Relaxed structures: P63/mmc MgMoN2(10-12) on F-43m InP(100)

2 cells of MgMoN2(10-12) on 4 of InP(100), with [1-210] along [001]; the film is strained by +1.3% and +1.1% in the plane and −0.4% along its normal. The learned potential PET-MAD placed the film on the substrate, for up to three pairs of terminations. DFT then relaxed up to 6 Å on each side of the interface, with the rest of the substrate held and the rest of the film rigid, and the same atoms of each slab alone.

The interface (32 In, 40 Mg, 40 Mo, 80 N and 32 P atoms), relaxed in r2SCAN+rVV10:
224
Lattice="4.162 4.162 0 -8.3241 8.3241 0 0 0 60.48" pbc="T T F"
P 0.004 6.188 6.804
P -4.158 10.35 6.804
In -1.606 6.25 8.627
In 1.603 6.253 8.637
In -5.768 10.412 8.627
In -2.56 10.415 8.637
P -2.086 4.17 10.038
P 2.081 4.167 10.035
P -6.248 8.332 10.038
P -2.081 8.329 10.035
In -0.003 0.025 11.534
In -0.002 4.137 11.529
In -4.165 4.187 11.534
In -4.164 8.3 11.529
P 0 2.081 12.998
P -4.162 6.243 12.998
P 0 6.243 12.998
P -4.162 10.405 12.998
In -2.081 2.081 14.469
In 2.081 2.081 14.469
In -6.243 6.243 14.469
In -2.081 6.243 14.469
P -2.081 4.162 15.941
P 2.081 4.162 15.941
P -6.243 8.324 15.941
P -2.081 8.324 15.941
In 0 0 17.412
In -4.162 4.162 17.412
In 0 4.162 17.412
In -4.162 8.324 17.412
P 0 2.081 18.884
P -4.162 6.243 18.884
P 0 6.243 18.884
P -4.162 10.405 18.884
In -2.081 2.081 20.355
In 2.081 2.081 20.355
In -6.243 6.243 20.355
In -2.081 6.243 20.355
P -2.081 4.162 21.827
P 2.081 4.162 21.827
P -6.243 8.324 21.827
P -2.081 8.324 21.827
In 0 0 23.299
In -4.162 4.162 23.299
In 0 4.162 23.299
In -4.162 8.324 23.299
P 0 2.081 24.77
P -4.162 6.243 24.77
P 0 6.243 24.77
P -4.162 10.405 24.77
In 2.067 2.132 26.232
In -6.22 6.304 26.225
In -2.046 2.11 26.272
In -2.114 6.162 26.257
P -2.124 8.339 27.597
P 2.071 4.181 27.738
P -6.271 8.392 27.695
P -2.025 4.136 27.854
In -0.123 7.548 28.924
In -4.163 8.557 29.118
In -4.189 12.329 29.224
In 0.119 4.749 29.326
P -3.646 6.059 30.087
P -0.309 2.33 30.782
N -4.266 4.635 30.815
N -2.329 6.525 30.956
Mo -5.681 5.88 31.875
Mo -3.635 7.934 31.872
Mg -0.603 6.98 31.99
N -5.702 7.94 32.055
Mg -7.855 7.977 32.063
N -3.595 10.033 32.071
Mg -5.718 10.11 32.066
Mg -2.601 4.83 32.173
N 0.449 1.811 32.26
N 2.402 3.975 32.333
Mo -1.784 1.818 32.645
Mo 0.401 4.007 32.621
N -1.968 8.375 33.103
N -4.108 6.294 33.151
N -3.114 3.222 33.439
N -1.004 5.332 33.46
Mo -5.412 7.651 34.095
Mo -3.312 9.719 34.083
N -7.531 7.687 34.258
N -5.445 9.767 34.257
Mg 0.734 1.504 34.406
Mg 2.82 3.575 34.432
Mg -4.492 4.619 34.418
Mg -2.401 6.722 34.41
N -1.439 1.597 34.625
N 0.63 3.672 34.619
Mo -1.498 3.73 34.794
Mo 0.57 5.81 34.81
N -5.879 6.034 35.389
N -3.796 8.112 35.385
N -2.842 5.073 35.745
N -0.764 7.155 35.753
Mo -7.224 7.378 36.325
Mo -5.141 9.458 36.324
N 1.059 1.175 36.513
N 3.139 3.256 36.515
Mg -1.108 1.258 36.688
Mg 0.973 3.339 36.688
Mg -4.232 6.46 36.689
Mg -2.151 8.541 36.689
N -1.194 3.43 36.871
N 0.887 5.511 36.871
Mo -3.32 3.471 37.065
Mo -1.239 5.552 37.065
N -5.617 7.851 37.627
N -3.536 9.931 37.627
N -4.666 4.811 38.011
N -2.585 6.892 38.011
Mo -6.961 9.192 38.574
Mo -4.88 11.273 38.574
N -0.762 0.911 38.766
N 1.319 2.992 38.766
Mg -0.845 3.076 38.948
Mg 1.236 5.157 38.948
Mg -6.05 6.197 38.948
Mg -3.969 8.278 38.948
N -3.012 3.167 39.131
N -0.931 5.248 39.131
Mo -3.057 5.289 39.325
Mo -0.976 7.37 39.325
N -7.435 7.587 39.887
N -5.354 9.668 39.887
N -4.403 6.629 40.27
N -2.322 8.71 40.27
Mo -0.455 0.605 40.833
Mo 1.626 2.686 40.833
N -0.499 2.728 41.026
N 1.582 4.809 41.026
Mg -2.663 2.813 41.207
Mg -0.581 4.894 41.207
Mg -5.787 8.015 41.208
Mg -3.706 10.096 41.208
N -2.748 4.985 41.391
N -0.667 7.066 41.391
Mo -4.875 5.026 41.585
Mo -2.793 7.107 41.585
N -7.172 9.405 42.147
N -5.091 11.486 42.147
N -6.221 6.365 42.53
N -4.14 8.446 42.53
Mo -0.192 2.422 43.093
Mo 1.889 4.503 43.093
N -2.317 2.465 43.286
N -0.235 4.546 43.286
Mg -2.399 4.631 43.467
Mg -0.318 6.712 43.467
Mg -7.604 7.752 43.468
Mg -5.523 9.832 43.468
N -4.566 4.721 43.651
N -2.485 6.802 43.651
Mo -4.611 6.844 43.845
Mo -2.53 8.925 43.845
N -0.665 0.818 44.407
N 1.416 2.899 44.407
N -5.958 8.183 44.79
N -3.877 10.264 44.79
Mo -2.009 2.159 45.353
Mo 0.072 4.24 45.353
N -2.053 4.283 45.546
N 0.028 6.364 45.546
Mg 0.983 1.245 45.728
Mg 3.064 3.326 45.728
Mg -4.217 4.367 45.727
Mg -2.136 6.448 45.727
N -4.303 6.539 45.911
N -2.222 8.62 45.911
Mo -6.429 6.58 46.105
Mo -4.348 8.661 46.105
N -0.402 2.635 46.666
N 1.679 4.716 46.666
N -7.775 7.92 47.05
N -5.694 10.001 47.05
Mo -1.746 3.977 47.613
Mo 0.335 6.058 47.613
N -3.871 4.02 47.806
N -1.79 6.101 47.806
Mg -0.835 0.982 47.988
Mg 1.246 3.063 47.988
Mg -3.954 6.185 47.987
Mg -1.873 8.266 47.987
N -6.121 6.276 48.171
N -4.04 8.357 48.171
Mo -6.166 8.396 48.352
Mo -4.085 10.477 48.352
N -2.224 2.374 48.917
N -0.143 4.455 48.917
N 0.821 1.409 49.255
N 2.902 3.49 49.255
Mo -3.56 3.706 49.894
Mo -1.479 5.787 49.894
N -3.621 5.854 50.05
N -1.54 7.935 50.05
Mg -0.609 2.841 50.224
Mg 1.472 4.922 50.224
Mg -5.814 5.971 50.244
Mg -3.733 8.052 50.244
N -5.857 8.093 50.409
N -3.776 10.174 50.409
Mo -7.968 8.121 50.535
Mo -5.887 10.202 50.535
N -2.004 4.234 51.292
N 0.077 6.315 51.292
N -1.005 1.155 51.412
N 1.076 3.236 51.412
Mo -3.422 5.656 51.978
Mo -1.341 7.737 51.978
N -5.459 5.612 52.387
N -3.378 7.693 52.387
Mg -5.578 7.815 52.579
Mg -3.497 9.896 52.579
Mo 0.532 1.701 52.735
Mg -2.361 2.513 52.669
Mo 2.613 3.782 52.735
Mg -0.28 4.594 52.669
N -7.746 7.901 52.754
N -5.665 9.982 52.754
N -0.507 2.738 53.709
N 1.574 4.819 53.709

The strained slab of P63/mmc MgMoN2(10-12) alone (40 Mg, 40 Mo and 80 N atoms), relaxed in r2SCAN+rVV10:
160
Lattice="4.162 4.162 0 -8.3241 8.3241 0 0 0 35.84" pbc="T T F"
N -4.52 4.709 6.546
N -2.439 6.79 6.546
Mg -2.629 4.899 7.539
Mo -5.561 5.75 7.517
Mg -0.548 6.98 7.538
Mo -3.479 7.831 7.517
N -5.604 7.874 7.518
N -3.523 9.956 7.518
Mg -7.78 7.97 7.66
Mg -5.699 10.051 7.66
N 0.415 1.856 7.865
N 2.496 3.937 7.865
Mo -1.629 1.819 8.241
Mo 0.452 3.9 8.241
N -4.029 6.299 8.819
N -1.948 8.38 8.82
N -3.045 3.236 8.986
N -0.964 5.317 8.986
Mo -5.393 7.664 9.695
Mo -3.312 9.745 9.695
N -7.502 7.692 9.838
N -5.421 9.773 9.838
Mg 0.775 1.496 9.996
Mg 2.856 3.577 9.996
Mg -4.422 4.611 10.013
Mg -2.341 6.692 10.013
N -1.417 1.607 10.197
N 0.664 3.688 10.197
Mo -1.476 3.747 10.363
Mo 0.605 5.828 10.363
N -5.868 6.057 10.99
N -3.787 8.138 10.99
N -2.813 5.083 11.336
N -0.732 7.164 11.336
Mo -7.202 7.391 11.909
Mo -5.121 9.472 11.909
N 1.081 1.189 12.097
N 3.162 3.27 12.097
Mg -1.082 1.271 12.27
Mg 0.999 3.352 12.27
Mg -4.206 6.473 12.27
Mg -2.125 8.553 12.27
N -1.167 3.442 12.453
N 0.914 5.523 12.453
Mo -3.294 3.483 12.647
Mo -1.213 5.565 12.647
N -5.591 7.863 13.209
N -3.51 9.944 13.209
N -4.64 4.823 13.593
N -2.559 6.904 13.593
Mo -6.935 9.204 14.155
Mo -4.854 11.285 14.155
N -0.736 0.923 14.348
N 1.345 3.004 14.348
Mg -0.818 3.088 14.53
Mg 1.263 5.169 14.53
Mg -6.023 6.209 14.53
Mg -3.942 8.29 14.53
N -2.985 3.179 14.713
N -0.904 5.26 14.713
Mo -3.03 5.301 14.907
Mo -0.949 7.382 14.907
N -7.409 7.6 15.469
N -5.327 9.681 15.469
N -4.377 6.641 15.852
N -2.296 8.722 15.852
Mo -0.428 0.617 16.415
Mo 1.653 2.698 16.415
N -0.472 2.741 16.608
N 1.609 4.822 16.608
Mg -2.636 2.825 16.789
Mg -0.555 4.906 16.789
Mg -5.76 8.027 16.79
Mg -3.679 10.108 16.79
N -2.722 4.997 16.973
N -0.641 7.078 16.973
Mo -4.848 5.038 17.167
Mo -2.767 7.119 17.167
N -7.145 9.417 17.729
N -5.064 11.498 17.729
N -6.195 6.378 18.112
N -4.114 8.459 18.112
Mo -0.165 2.435 18.675
Mo 1.916 4.516 18.675
N -2.29 2.478 18.868
N -0.209 4.559 18.868
Mg -2.373 4.643 19.049
Mg -0.292 6.724 19.049
Mg -7.578 7.764 19.05
Mg -5.497 9.845 19.05
N -4.54 4.734 19.233
N -2.459 6.815 19.233
Mo -4.585 6.856 19.427
Mo -2.504 8.937 19.427
N -0.639 0.83 19.988
N 1.442 2.911 19.988
N -5.931 8.195 20.372
N -3.85 10.277 20.372
Mo -1.983 2.171 20.935
Mo 0.098 4.252 20.935
N -2.027 4.295 21.128
N 0.054 6.376 21.128
Mg 1.009 1.258 21.31
Mg 3.09 3.339 21.31
Mg -4.191 4.38 21.309
Mg -2.11 6.461 21.309
N -4.277 6.552 21.493
N -2.196 8.633 21.493
Mo -6.403 6.593 21.687
Mo -4.322 8.674 21.687
N -0.376 2.648 22.248
N 1.705 4.729 22.248
N -7.749 7.932 22.632
N -5.668 10.013 22.632
Mo -1.72 3.989 23.195
Mo 0.361 6.07 23.195
N -3.845 4.032 23.388
N -1.764 6.113 23.388
Mg -0.809 0.994 23.57
Mg 1.272 3.075 23.57
Mg -3.928 6.197 23.569
Mg -1.847 8.278 23.569
N -6.094 6.288 23.752
N -4.013 8.369 23.752
Mo -6.139 8.408 23.934
Mo -4.058 10.489 23.934
N -2.198 2.387 24.499
N -0.117 4.468 24.499
N 0.847 1.421 24.837
N 2.928 3.502 24.837
Mo -3.534 3.718 25.476
Mo -1.453 5.799 25.476
N -3.595 5.866 25.632
N -1.514 7.947 25.632
Mg -0.583 2.853 25.806
Mg 1.498 4.934 25.806
Mg -5.788 5.984 25.826
Mg -3.707 8.065 25.826
N -5.831 8.105 25.991
N -3.75 10.186 25.991
Mo -7.942 8.133 26.117
Mo -5.861 10.214 26.117
N -1.978 4.246 26.874
N 0.103 6.327 26.874
N -0.979 1.167 26.994
N 1.102 3.248 26.994
Mo -3.396 5.668 27.56
Mo -1.315 7.749 27.56
N -5.433 5.625 27.969
N -3.352 7.706 27.969
Mg -5.551 7.827 28.161
Mg -3.47 9.908 28.161
Mo 0.558 1.713 28.317
Mg -2.335 2.526 28.251
Mo 2.639 3.794 28.317
Mg -0.254 4.607 28.251
N -7.72 7.913 28.335
N -5.639 9.994 28.335
N -0.48 2.75 29.291
N 1.6 4.831 29.291

The interface (32 In, 40 Mg, 40 Mo, 80 N and 32 P atoms), relaxed in r2SCAN+rVV10:
224
Lattice="4.162 4.162 0 -8.3241 8.3241 0 0 0 60.48" pbc="T T F"
In -0.001 0.005 7.636
In -4.163 4.167 7.636
P 0.001 2.387 7.843
P 0.001 5.946 7.841
P -4.161 6.549 7.843
P -4.161 10.108 7.841
In -2.08 6.242 9.396
In 2.078 6.243 9.397
In -6.242 10.404 9.396
In -2.084 10.405 9.397
P -2.088 4.161 10.884
P 2.088 4.16 10.885
P -6.25 8.323 10.884
P -2.074 8.322 10.885
In 0 0 12.348
In -4.162 4.162 12.348
In 0 4.162 12.348
In -4.162 8.324 12.348
P 0 2.081 13.819
P -4.162 6.243 13.819
P 0 6.243 13.819
P -4.162 10.405 13.819
In -2.081 2.081 15.291
In 2.081 2.081 15.291
In -6.243 6.243 15.291
In -2.081 6.243 15.291
P -2.081 4.162 16.762
P 2.081 4.162 16.762
P -6.243 8.324 16.762
P -2.081 8.324 16.762
In 0 0 18.234
In -4.162 4.162 18.234
In 0 4.162 18.234
In -4.162 8.324 18.234
P 0 2.081 19.705
P -4.162 6.243 19.705
P 0 6.243 19.705
P -4.162 10.405 19.705
In -2.081 2.081 21.177
In 2.081 2.081 21.177
In -6.243 6.243 21.177
In -2.081 6.243 21.177
P -2.081 4.162 22.648
P 2.081 4.162 22.648
P -6.243 8.324 22.648
P -2.081 8.324 22.648
In 0 0 24.12
In -4.162 4.162 24.12
In 0 4.162 24.12
In -4.162 8.324 24.12
P -0.008 2.095 25.575
P -4.133 6.247 25.626
P 0.039 6.233 25.62
P -4.265 10.401 25.553
In -2.211 10.43 26.98
In -2.018 2.099 27.136
In 2.007 2.112 27.123
In -1.983 5.989 27.156
In -4.067 7.798 28.376
P -1.62 8.43 28.497
P 2.347 4.162 28.552
P -6.496 8.3 28.593
P -2.314 4.031 28.83
In 0.062 4.646 29.463
N -1.913 8.644 30.121
N -4.114 6.674 30.174
Mg 2.845 3.815 31.147
Mg -4.335 4.87 31.138
Mo -5.392 7.888 31.065
Mo -3.271 9.973 31.085
Mg -2.343 6.96 31.235
N -5.353 9.973 31.224
Mg 0.782 1.709 31.308
N -7.499 7.887 31.301
N 0.682 3.84 31.53
N -1.427 1.842 31.561
Mo -1.431 3.888 31.879
Mo 0.777 6.054 31.894
N -5.84 6.284 32.336
N -3.744 8.38 32.333
N -2.765 5.283 32.631
N -0.657 7.387 32.633
Mo -7.179 7.608 33.298
Mo -5.093 9.699 33.282
N 1.113 1.404 33.468
N 3.193 3.481 33.472
Mg -1.011 1.437 33.638
Mg 1.065 3.537 33.605
Mg -4.161 6.689 33.602
Mg -2.063 8.766 33.599
N -1.123 3.654 33.831
N 0.942 5.719 33.845
Mo -3.268 3.715 34.008
Mo -1.181 5.795 33.994
N -5.559 8.086 34.589
N -3.484 10.161 34.593
N -2.523 7.13 34.947
N -4.603 5.049 34.952
Mo -6.904 9.427 35.529
Mo -4.826 11.505 35.532
N -0.706 1.146 35.718
N 1.375 3.226 35.716
Mg -0.79 3.313 35.891
Mg 1.291 5.394 35.891
Mg -5.995 6.434 35.892
Mg -3.914 8.515 35.892
N -2.957 3.404 36.075
N -0.876 5.484 36.075
Mo -3.002 5.526 36.269
Mo -0.922 7.607 36.269
N -7.381 7.824 36.831
N -5.299 9.905 36.831
N -4.349 6.865 37.214
N -2.268 8.946 37.214
Mo -0.4 0.841 37.777
Mo 1.68 2.922 37.777
N -0.444 2.965 37.97
N 1.637 5.046 37.97
Mg -2.608 3.049 38.151
Mg -0.527 5.13 38.151
Mg -5.732 8.251 38.152
Mg -3.651 10.332 38.152
N -2.694 5.221 38.335
N -0.613 7.302 38.335
Mo -4.82 5.262 38.529
Mo -2.739 7.343 38.529
N 1.207 1.318 39.09
N 3.288 3.399 39.09
N -6.167 6.602 39.474
N -4.086 8.683 39.474
Mo -0.137 2.659 40.037
Mo 1.944 4.74 40.037
N -2.262 2.702 40.23
N -0.181 4.783 40.23
Mg -2.345 4.867 40.411
Mg -0.264 6.948 40.411
Mg -7.55 7.988 40.412
Mg -5.469 10.069 40.412
N -4.512 4.958 40.595
N -2.431 7.039 40.595
Mo -4.557 7.08 40.788
Mo -2.476 9.161 40.788
N -0.611 1.054 41.35
N 1.47 3.135 41.35
N -5.903 8.42 41.734
N -3.822 10.501 41.734
Mo -1.955 2.396 42.297
Mo 0.126 4.477 42.297
N -1.999 4.52 42.49
N 0.082 6.601 42.49
Mg 1.037 1.482 42.672
Mg 3.118 3.563 42.672
Mg -4.163 4.604 42.671
Mg -2.082 6.685 42.671
N -4.249 6.776 42.854
N -2.168 8.857 42.854
Mo -6.375 6.817 43.048
Mo -4.294 8.898 43.048
N -0.348 2.872 43.61
N 1.733 4.953 43.61
N -7.721 8.156 43.994
N -5.64 10.238 43.994
Mo -1.692 4.213 44.557
Mo 0.389 6.295 44.557
N -3.817 4.256 44.749
N -1.736 6.337 44.749
Mg -0.781 1.219 44.931
Mg 1.3 3.3 44.931
Mg -3.9 6.422 44.931
Mg -1.819 8.503 44.931
N -6.066 6.513 45.114
N -3.985 8.594 45.114
Mo -6.112 8.635 45.308
Mo -4.031 10.716 45.308
N -2.166 2.609 45.87
N -0.085 4.69 45.87
N 0.866 1.65 46.254
N 2.947 3.731 46.254
Mo -3.51 3.95 46.817
Mo -1.429 6.031 46.817
N -3.554 6.074 47.009
N -1.472 8.155 47.009
Mg -0.517 3.036 47.191
Mg 1.564 5.117 47.191
Mg -5.717 6.159 47.191
Mg -3.636 8.24 47.191
N -5.803 8.33 47.374
N -3.722 10.411 47.374
Mo -7.929 8.369 47.556
Mo -5.848 10.45 47.556
N -1.907 4.429 48.121
N 0.174 6.51 48.121
N -0.942 1.382 48.459
N 1.139 3.463 48.459
Mo -3.242 5.76 49.097
Mo -1.161 7.841 49.097
N -5.385 5.827 49.253
N -3.304 7.908 49.253
Mg -2.372 2.814 49.428
Mg -0.291 4.895 49.428
Mg -5.497 8.026 49.448
Mg -3.416 10.107 49.448
N -7.621 8.066 49.613
N -5.54 10.147 49.613
Mo 0.674 1.851 49.739
Mo 2.755 3.932 49.739
N -3.767 4.207 50.495
N -1.686 6.288 50.495
N -0.688 3.209 50.616
N 1.393 5.29 50.616
Mo -5.186 5.629 51.182
Mo -3.105 7.71 51.182
N -5.142 7.667 51.59
N -3.061 9.748 51.59
Mg -7.341 7.788 51.783
Mg -5.26 9.869 51.783
Mo -1.231 1.674 51.939
Mo 0.849 3.755 51.939
Mg -2.044 4.568 51.873
Mg 0.037 6.649 51.873
N 0.895 1.631 51.957
N 2.976 3.712 51.957
N -2.27 2.711 52.913
N -0.189 4.792 52.913
